Relaxed structures: amorphous Al45Y24Si19Hf12 oxide

A learned potential made each cell by melting and quenching, and DFT then relaxed it at 0 K.

A cell of the glass, with its volume free (Al17Hf5O63Si7Y9), relaxed in r2SCAN+rVV10:
101
Lattice="10.7429 0 0 0 10.7429 0 0 0 10.7429" pbc="T T T"
O 9.601 1.692 0.119
O 1.282 8.375 0.211
Y 5.453 4.138 0.447
O 3.443 10.593 0.402
O 9.672 4.251 0.487
O 9.016 9.722 0.526
Si 8.089 7.061 0.698
O 9.652 6.994 0.997
O 0.674 0.135 1.054
O 6.553 10.624 1.181
O 7.493 3.06 1.301
O 7.232 5.79 1.334
Y 0.367 2.529 1.439
Hf 2.897 7.592 1.397
Al 4.895 10.161 1.437
O 4.731 8.396 1.518
Si 7.833 9.794 1.62
O 5.192 2.182 1.74
Al 8.436 4.509 1.736
O 7.441 8.194 1.676
Al 2.305 10.733 1.842
Y 10.71 8.793 2.125
O 1.253 6.7 2.16
O 2.15 9.111 2.484
Si 6.539 2.572 2.56
O 3.555 3.772 2.562
O 2.031 1.55 2.676
O 4.052 0.137 2.855
O 3.821 6.259 2.911
Al 3.759 2.063 3.037
O 8.762 10.071 2.955
O 9.386 4.835 3.133
Y 5.879 7.283 3.12
O 6.407 4.008 3.339
O 10.154 1.901 3.392
O 7.274 1.541 3.58
Si 3.183 4.878 3.63
Al 8.839 0.857 3.837
O 6.19 9.293 3.752
O 1.611 4.916 3.985
Al 1.196 6.597 3.958
O 10.25 7.246 4.062
Si 9.235 5.92 4.307
O 7.669 6.396 4.328
O 4.924 1.973 4.365
O 0.444 9.988 4.366
Hf 5.255 10.71 4.664
Hf 0.891 1.445 4.775
O 2.59 2.445 4.972
O 2.362 7.285 5.127
O 3.842 4.812 5.233
Al 9.741 9.319 5.328
Y 6.296 3.222 5.415
O 5.398 7.114 5.445
O 9.13 0.305 5.493
O 9.634 5.37 5.754
Al 7.119 7.144 5.832
Al 3.797 6.545 5.904
O 8.24 8.471 5.884
O 4.15 9.737 5.98
O 6.381 0.661 6.246
O 0.122 2.727 6.163
Y 1.934 9.265 6.221
Al 3.229 3.344 6.325
O 8.17 2.944 6.405
O 1.393 0.588 6.584
Al 9.649 3.898 6.674
O 10.658 8.722 6.686
O 4.821 3.046 7.061
Hf 8.18 0.939 7.249
O 7.3 6.48 7.425
O 3.505 6.492 7.615
Al 0.812 1.85 7.683
O 2.143 3.28 7.743
Y 5.616 9.66 7.715
Y 9.069 8.138 8.043
O 7.769 9.929 8.154
O 9.836 1.573 8.309
O 9.777 4.255 8.41
Al 5.279 2.133 8.52
O 4.489 0.535 8.618
O 2.248 9.319 8.639
O 7.047 1.936 8.746
O 0.316 7.2 8.909
Al 6.89 5.896 8.997
Si 4.05 6.852 9.106
O 4.755 8.297 9.096
O 10.511 9.715 9.225
O 1.808 1.361 9.293
Al 3.001 0.034 9.425
Si 0.956 8.619 9.384
Al 2.532 3.022 9.473
Hf 8.758 3.064 9.616
O 5.226 5.801 9.557
O 7.185 4.346 9.72
O 4.286 2.99 9.756
O 7.812 7.157 9.859
O 2.956 6.566 10.315
Al 10.152 0.09 10.52
Y 0.519 5.791 10.636
O 1.605 3.813 10.713

A cell of the glass, with its volume free (Al17Hf4O61Si7Y9), relaxed in r2SCAN+rVV10:
98
Lattice="10.7763 0 0 0 10.7763 0 0 0 10.7763" pbc="T T T"
O 0.465 9.886 0.139
O 8.685 8.775 0.292
O 7.16 5.526 0.601
O 4.566 6.212 0.596
Al 6.062 7.101 0.7
O 2.209 7.737 0.711
Si 4.697 10.212 0.735
O 9.144 0.592 0.922
Si 9.722 9.874 0.852
O 3.076 10.304 0.925
Y 2.427 3.788 1.434
O 5.198 8.781 1.378
O 5.407 0.675 1.533
Y 10.021 2.685 1.53
O 1.461 1.622 1.836
O 0.453 4.663 1.897
Hf 1.562 9.162 1.926
O 4.518 3.295 2.099
Al 7.785 5.609 2.252
O 6.882 7.293 2.285
O 10.262 9.308 2.326
O 8.529 3.952 2.517
O 9.263 6.6 2.623
O 3.349 5.51 2.713
Al 4.874 1.775 2.795
O 7.476 9.844 2.786
Al 0.071 5.903 2.999
Al 4.822 4.656 3.14
Al 5.843 8.581 3.097
O 1.287 7.335 3.33
O 6.513 4.965 3.405
Hf 8.626 8.354 3.435
O 6.508 1.963 3.519
O 2.17 10.011 3.599
Hf 1.479 1.439 3.841
O 10.252 1.679 3.816
Al 7.407 3.468 3.774
Al 2.926 6.752 3.803
Al 6.913 0.274 3.931
O 3.661 1.26 3.965
O 1.986 3.402 3.969
O 4.323 7.801 3.981
O 5.37 10.113 4.081
Al 3.638 10.359 4.565
O 10.538 5.524 4.675
O 6.928 8.076 4.651
O 4.485 4.114 4.764
Si 2.923 4.135 5.076
O 7.991 0.541 5.234
O 8.355 3.381 5.242
O 9.542 8.597 5.162
O 2.555 5.808 5.313
Al 9.355 1.798 5.368
O 1.543 0.653 5.759
Al 9.677 4.476 5.752
Y 0.352 7.319 5.856
Hf 5.361 8.223 5.903
O 3.793 9.558 6.128
O 10.622 3.087 6.171
O 2.679 3.523 6.543
O 9.852 0.768 6.73
Y 8.512 9.804 6.839
O 9.465 5.72 6.971
Si 0.617 0.339 7.054
O 5.162 6.693 7.144
O 6.311 9.439 7.095
Al 1.167 3.03 7.303
O 0.367 9.574 7.48
O 1.385 7.105 7.627
Y 2.94 5.647 7.695
Y 4.61 10.697 7.999
O 1.082 1.483 8.162
O 4.837 2.033 8.154
O 1.159 4.424 8.293
O 8.693 7.722 8.364
Si 8.958 6.104 8.461
O 7.485 5.305 8.746
Al 5.834 6.173 8.678
O 4.734 4.726 8.876
O 2.731 10.361 8.945
O 7.975 10.355 9.008
Y 1.569 8.635 9.132
Si 4.723 3.113 9.343
O 3.434 7.269 9.273
Al 7.783 8.691 9.561
O 9.923 5.657 9.676
O 6.384 7.566 9.767
Al 0.593 4.656 9.907
O 5.39 10.413 10.061
O 6.137 3.035 10.171
Y 1.876 1.147 10.308
O 3.441 2.736 10.283
Al 7.474 4.207 10.276
Y 7.305 1.074 10.503
O 2.143 5.371 10.543
O 8.6 2.942 10.58
O 0.686 3.065 10.627
Si 3.162 6.632 10.741

A cell of the glass, with its volume free (Al17Hf5O63Si7Y9), relaxed in r2SCAN+rVV10:
101
Lattice="10.7227 0 0 0 10.7227 0 0 0 10.7227" pbc="T T T"
Y 10.027 7.068 0.022
O 6.768 0.529 0.068
Al 1.371 2.56 0.069
Al 10.308 0.117 0.209
O 1.293 0.803 0.33
O 3.028 2.971 0.419
Al 5.651 9.906 0.383
Al 9.503 4.042 0.71
O 7.89 6.964 1.01
O 10.184 9.214 0.962
Al 7.993 1.327 1.165
O 2.626 7.433 1.222
O 0.298 3.249 1.285
O 8.034 3.188 1.262
O 5.498 3.46 1.377
O 3.603 5.142 1.79
O 10.016 5.433 1.762
O 9.518 0.828 1.967
O 5.876 9.753 2.128
Si 3.549 6.66 2.343
O 5.139 7.182 2.338
Hf 3.592 3.105 2.378
Si 6.662 3.202 2.497
O 6.988 1.58 2.721
Al 10.577 9.21 2.687
Al 0.483 4.419 2.783
O 3.29 1.089 2.869
O 1.538 9.649 2.946
Y 8.255 6.207 2.951
Si 5.747 8.47 3.12
O 10.327 7.54 3.151
Al 9.855 1.922 3.313
O 1.979 3.57 3.437
O 7.248 4.365 3.475
Si 2.081 0.29 3.6
O 9.9 3.609 3.636
O 7.235 8.074 3.743
O 5.156 2.9 3.766
O 2.984 6.865 3.791
O 0.665 1.106 3.895
O 9.603 9.772 4.138
Y 5.466 0.535 4.211
O 0.8 5.479 4.279
O 4.818 9.07 4.291
Si 10.684 6.828 4.59
Al 8.2 9.016 4.933
O 9.13 1.665 4.998
O 9.201 6.238 4.986
Al 10.246 0.356 5.129
O 2.697 10.596 5.07
Y 2.981 8.307 5.302
O 7.045 10.236 5.436
Al 5.012 3.286 5.505
Y 8.623 4.014 5.5
Hf 1.622 3.963 5.607
O 0.781 7.801 5.587
O 3.682 4.407 5.668
O 4.769 1.646 6.113
O 1.873 2.18 6.168
O 6.53 3.724 6.208
O 8.902 8.594 6.525
O 0.345 0.127 6.609
Al 2.206 0.531 6.683
O 10.477 3.874 6.735
O 3.929 7.098 6.827
Al 3.654 5.426 7.15
Al 7.028 9.85 7.193
O 8.002 5.528 7.315
O 1.933 5.119 7.364
O 6.673 8.106 7.505
O 2.455 9.548 7.516
Al 8.318 7.235 7.619
Y 0.295 8.757 7.599
O 5.431 10.362 7.832
Al 4.767 1.261 7.856
O 8.091 0.224 8.045
Y 10.035 1.606 8.097
Hf 6.79 4.224 8.167
O 4.722 4.53 8.194
O 10.252 6.816 8.161
O 3.026 1.087 8.295
O 8.233 2.847 8.411
Y 4.701 8.341 8.437
Hf 0.19 4.907 8.476
O 5.847 2.24 8.863
Al 7.415 1.349 9.232
O 0.673 2.989 9.246
O 0.14 10.431 9.182
O 8.316 7.593 9.397
Hf 2.283 10.391 9.604
O 3.738 6.607 9.695
O 1.652 8.364 9.718
O 6.466 5.655 9.856
O 9.471 4.921 9.95
O 1.249 5.863 10.197
O 9.052 1.287 10.308
Si 7.088 7.097 10.344
Y 4.475 4.569 10.405
Si 2.354 7.047 10.381
O 6.012 8.313 10.376
O 4.053 9.98 10.352

A cell of the glass, with its volume free (Al17Hf4O63Si8Y9), relaxed in r2SCAN+rVV10:
101
Lattice="10.6796 0 0 0 10.6796 0 0 0 10.6796" pbc="T T T"
O 0.316 2.18 0.062
O 1.107 4.487 0.088
Al 7.417 8.07 0.202
Al 2.886 4.319 0.302
O 4.43 5.156 0.297
O 5.773 7.537 0.322
O 9.865 10.502 0.318
Al 9.413 1.485 0.372
O 8.309 6.522 0.397
O 10.602 8.176 0.418
O 3.389 2.692 0.729
O 7.173 4.222 0.67
O 9.662 4.762 1.536
Si 8.141 5.293 1.476
O 7.492 9.208 1.546
O 4.157 9.998 1.494
Y 5.498 2.876 1.555
Hf 0.433 3.378 1.846
O 3.136 7.287 1.889
O 9.36 2.124 2.009
O 2.404 4.722 2.06
Al 5.901 9.876 2.142
O 6.303 0.924 2.349
Al 2.901 8.968 2.253
Y 9.735 9.044 2.291
O 1.256 9.653 2.347
Si 3.152 5.956 2.793
O 7.553 5.876 2.852
O 1.536 2.103 3.06
O 10.063 6.95 3.055
O 6.637 3.498 3.313
O 4.542 5.467 3.486
O 5.65 8.884 3.577
Y 7.896 1.728 3.657
O 0.359 4.163 3.878
O 3.116 9.199 4.041
O 9.62 0.117 4.104
Y 1.526 0.175 4.099
Al 6.18 5.016 4.124
Al 0.355 5.911 4.073
O 2.125 6.288 4.1
Al 8.512 6.781 4.179
O 8.62 8.536 4.376
Al 1.62 3.071 4.564
Si 4.531 8.717 4.699
O 3.46 1.31 4.911
O 7.096 6.259 5.107
Si 9.364 9.656 5.261
O 6.258 1.548 5.425
O 9.848 6.172 5.416
O 2.741 4.046 5.476
O 4.345 7.309 5.474
Al 3.137 5.868 5.591
Si 4.799 0.887 5.674
O 0.854 1.805 5.676
O 8.594 2.633 5.686
O 0.267 9.321 5.723
O 5.739 4.172 5.79
O 4.885 9.896 5.846
Al 7.005 3.094 6.337
Al 10.112 2.497 6.508
O 8.598 9.935 6.626
O 1.816 6.396 6.711
Y 6.031 6.38 6.946
Al 9.555 5.342 6.971
O 0.067 4.041 7.107
Y 3.784 3.267 7.242
O 4.04 5.464 7.164
O 4.538 1.071 7.295
O 7.92 4.718 7.291
Hf 0.602 7.889 7.258
O 6.243 8.507 7.519
O 2.32 9.046 7.481
Y 1.266 0.317 7.557
Al 5.177 9.965 7.745
Al 7.742 9.325 8.015
O 10.299 1.697 8.066
O 6.583 2.739 8.124
O 9.872 6.674 8.064
Al 2.737 6.043 8.268
O 6.739 0.099 8.41
O 2.288 1.885 8.617
O 10.579 9.43 8.562
O 2.591 4.388 8.929
Hf 0.727 3.232 9.052
O 6.209 5.666 9.14
O 1.568 7.2 9.118
Al 2.86 8.612 9.15
Si 6.688 1.473 9.218
O 3.958 7.08 9.189
O 4.187 9.792 9.162
Hf 7.639 4.176 9.297
O 9.553 4.301 9.427
O 8.198 8.653 9.49
O 8.053 1.966 9.984
O 1.786 9.811 10.138
O 5.483 1.628 10.248
Si 5.106 6.379 10.158
Si 0.143 9.48 10.179
Y 10.433 6.221 10.28
Y 3.399 0.725 10.509

A cell of the glass, with its volume free (Al17Hf5O63Si7Y9), relaxed in r2SCAN+rVV10:
101
Lattice="10.6808 0 0 0 10.6808 0 0 0 10.6808" pbc="T T T"
O 9.375 0.457 0.109
O 1.948 5.1 0.214
Y 5.353 9.018 0.218
O 6.321 6.272 0.416
O 10.573 3.398 0.629
Al 0.271 5.152 0.642
O 0.968 8.984 0.643
O 6.393 3.541 0.786
Y 8.214 7.295 0.842
O 3.633 7.687 0.823
Al 8.141 3.599 0.924
Al 3.288 5.957 1.04
O 3.359 2.31 1.098
O 3.15 10.328 1.072
Si 4.204 0.977 1.163
Al 6.102 4.995 1.804
Al 9.319 0.745 1.886
O 4.336 4.921 1.923
O 8.094 5.16 1.89
O 6.439 8.442 1.884
O 8.712 2.404 2.095
Hf 2.301 8.498 2.157
Al 10.469 3.092 2.449
O 10.553 5.078 2.378
O 5.146 1.059 2.493
O 2.078 6.492 2.458
O 0.191 1.202 2.604
O 8.984 7.571 2.796
O 8.303 10.516 2.929
Y 3.934 3.13 3.097
O 1.568 3.219 3.191
Al 5.705 7.939 3.34
O 6.296 3.731 3.421
Al 9.235 5.906 3.395
O 5.977 6.19 3.421
O 4.053 8.517 3.449
Al 8.439 8.958 3.719
Al 1.304 1.554 3.929
Hf 1.337 5.18 3.88
Y 6.697 1.298 3.992
O 1.59 8.881 4.04
O 2.915 1.019 4.167
O 10.001 3.573 4.164
Si 6.553 5.002 4.4
O 6.857 8.695 4.421
O 3.227 4.869 4.55
O 10.627 6.493 4.556
O 8.092 5.469 4.696
Al 3.309 8.644 5.041
O 4.852 2.286 5.056
O 9.553 8.981 5.05
Al 0.456 8.115 5.202
O 5.364 10.667 5.431
Si 3.893 0.797 5.527
O 0.424 1.662 5.496
O 8.354 1.9 5.507
Si 9.77 2.672 5.486
O 2.415 7.279 5.822
O 6.013 4.774 5.896
Al 2.844 5.604 6.083
O 4.832 8.186 6.135
Al 6.383 9.104 6.069
O 2.965 10.051 6.099
O 1.26 4.796 6.16
O 7.719 10.273 6.565
O 9.611 3.808 6.695
O 3.317 1.68 6.831
Al 9.061 9.047 6.831
Hf 4.875 3.233 6.871
O 7.697 7.838 6.887
O 0.329 8.778 6.912
Y 7.863 5.724 7.012
Al 7.954 1.214 7.251
Si 0.135 4.731 7.332
O 3.823 4.99 7.331
Y 1.339 0.302 7.379
O 6.579 2.393 7.443
O 9.743 1.375 7.818
O 10.02 6.064 7.752
Y 3.516 7.963 7.871
O 2.053 6.395 8.46
O 0.753 3.812 8.585
O 6.519 5.221 8.651
O 9.442 9.382 8.682
O 4.229 3.069 8.853
O 2.247 9.396 8.94
O 7.513 0.604 8.962
Hf 2.805 4.491 9.095
Y 0.401 7.72 9.07
O 5.322 7.651 9.086
O 1.188 0.992 9.63
Hf 10.244 2.247 9.555
Si 5.645 6.129 9.627
Y 6.183 2.354 9.675
Si 8.469 10.219 9.7
O 8.44 3.085 9.924
O 4.195 5.537 10.055
O 7.601 9.104 10.437
Al 1.846 10.253 10.454
O 5.189 0.57 10.597
O 10.06 6.438 10.579

A cell of the glass, with its volume free (Al17Hf4O61Si7Y9), relaxed in r2SCAN+rVV10:
98
Lattice="10.6362 0 0 0 10.6362 0 0 0 10.6362" pbc="T T T"
O 9.196 1.075 0.3
Hf 2.517 10.498 0.312
O 3.386 1.578 0.692
O 6.1 6.347 0.73
Al 7.407 7.536 0.679
O 2.215 3.794 0.946
Al 5.694 10.167 0.94
O 8.76 6.493 0.972
O 4.132 9.414 1.047
Al 1.869 5.489 1.066
O 9.578 3.587 1.186
Al 10.415 7.237 1.37
Y 7.458 4.618 1.458
O 3.423 5.993 1.711
O 6.798 8.902 1.709
O 1.415 8.221 1.915
O 1.632 0.274 2.05
O 5.473 3.639 2.123
O 0.514 5.746 2.236
O 6.072 0.472 2.352
Y 2.256 2.356 2.625
Al 10.214 4.311 2.637
O 9.622 8.266 2.585
Al 4.326 4.855 2.793
Y 3.354 7.863 2.821
O 9.846 0.527 2.963
Al 5.847 2.155 3.115
O 7.749 2.284 3.099
Hf 0.44 9.598 3.148
Si 6.554 9.455 3.304
O 8.754 4.958 3.417
O 5.347 6.08 3.522
O 0.552 3.349 3.666
Si 8.578 1.034 3.758
O 4.173 1.521 3.767
O 3.241 4.002 3.831
O 4.979 9.32 3.828
O 7.005 7.967 4.112
O 7.644 10.332 4.15
O 2.311 9.68 4.328
Al 3.863 10.557 4.346
Y 9.149 7.154 4.394
O 2.684 6.781 4.601
O 6.022 2.911 4.793
Si 6.118 6.707 4.758
O 10.364 9.029 4.938
Y 8.079 3.605 5.148
O 8.917 1.488 5.293
Y 1.581 4.671 5.254
O 7.298 5.882 5.524
O 10.578 6.221 5.82
O 3.581 0.414 6.027
Hf 4.469 2.364 5.957
O 5.143 7.148 5.993
Al 2.135 9.929 6.137
Al 3.346 7.023 6.176
O 2.633 3.056 6.405
Y 9.229 10.145 6.379
O 10.627 3.616 6.695
O 8.839 7.875 6.739
O 0.745 0.089 6.783
O 2.947 8.58 6.969
O 2.675 5.722 7.122
O 4.882 4.021 7.193
Si 10.024 6.836 7.209
O 5.7 1.617 7.45
O 7.949 3.46 7.356
O 6.798 9.451 7.514
Y 6.848 7.146 7.601
Y 1.08 2.008 7.815
Al 9.503 4.042 7.934
Al 3.306 4.345 7.972
O 0.458 7.675 8.099
O 9.287 5.758 8.159
Hf 6.351 3.521 8.53
Al 3.624 8.777 8.606
O 8.889 10.35 8.71
Al 5.108 0.945 8.94
O 2.578 3.014 8.912
O 6.438 5.47 8.922
O 4.837 7.579 8.916
Si 7.398 9.71 8.966
O 3.796 10.476 9.026
O 10.049 2.965 9.23
Si 0.863 7.846 9.647
O 1.003 0.466 9.681
O 3.901 4.898 9.715
O 7.529 8.282 9.728
O 2.293 8.566 9.741
O 5.095 2.49 9.785
Al 5.106 6.148 9.918
O 6.356 10.619 9.931
Al 10.063 10.493 10.054
O 7.664 3.256 10.258
Al 3.475 3.148 10.418
O 0.895 6.474 10.527
O 10.388 8.744 10.487
Si 9.16 2.633 10.572
